Relaxed structures from a DFT study of gaseous Ga(OiPr)2; name: diisopropoxogallium

They can include metastable forms and fragments. An ion may have rearranged or come apart. Learned potentials proposed many of the starting structures.

The neutral form of Ga(OiPr)2 (6 C, 1 Ga, 14 H and 2 O atoms, doublet), relaxed in ωB97X-D3(BJ):
23
pbc="F F F"
Ga 0.019 0.037 0
C -1.628 -0.179 2.926
C -0.459 0.78 2.718
C 0.855 0.209 3.244
O -0.345 1.164 1.356
H -1.433 -1.138 2.413
H -1.785 -0.394 3.996
H -2.554 0.251 2.517
H -0.676 1.715 3.268
H 1.68 0.914 3.057
H 1.089 -0.743 2.736
H 0.801 0.012 4.326
C 1.692 -0.286 -2.889
C 0.299 0.336 -2.829
C -0.794 -0.666 -3.191
O 0.055 0.929 -1.563
H 1.925 -0.65 -3.902
H 2.454 0.454 -2.6
H 1.76 -1.143 -2.196
H 0.26 1.169 -3.555
H -1.785 -0.194 -3.116
H -0.664 -1.048 -4.217
H -0.767 -1.529 -2.502

The cation of Ga(OiPr)2 (6 C, 1 Ga, 14 H and 2 O atoms, charge +1, singlet), relaxed in ωB97X-D3(BJ):
23
pbc="F F F"
Ga 0 0.001 -0.001
C 2.821 -2.287 -0.484
C 1.406 -2.007 -0.95
C 1.311 -0.907 -2.002
O 0.6 -1.597 0.201
H 3.421 -2.688 -1.315
H 3.306 -1.368 -0.116
H 2.815 -3.029 0.326
H 0.934 -2.926 -1.328
H 1.758 0.04 -1.618
H 1.871 -1.126 -2.924
H 0.262 -0.744 -2.327
C -1.31 0.908 2.002
C -1.407 2.008 0.95
C -2.822 2.286 0.485
O -0.601 1.6 -0.201
H -1.755 -0.04 1.617
H -1.87 1.125 2.923
H -0.26 0.746 2.326
H -0.935 2.928 1.329
H -3.306 1.366 0.116
H -3.423 2.685 1.316
H -2.817 3.028 -0.326

The anion of Ga(OiPr)2 (6 C, 1 Ga, 14 H and 2 O atoms, charge -1, singlet), relaxed in ωB97X-D3(BJ):
23
pbc="F F F"
Ga -0.746 -1.747 1.125
C -1.914 -0.369 -2.375
C -0.855 -1.257 -1.709
C 0.363 -1.438 -2.626
O -0.466 -0.717 -0.488
H -2.246 -0.777 -3.348
H -1.505 0.644 -2.537
H -2.791 -0.276 -1.715
H -1.313 -2.266 -1.571
H 1.095 -2.105 -2.144
H 0.085 -1.868 -3.606
H 0.852 -0.463 -2.793
C 1.822 0.78 1.388
C 0.383 0.841 1.915
C 0.274 1.807 3.101
O -0.063 -0.425 2.308
H 1.856 0.115 0.511
H 2.191 1.778 1.086
H 2.491 0.377 2.169
H -0.244 1.238 1.09
H -0.767 1.848 3.459
H 0.594 2.83 2.828
H 0.905 1.452 3.935
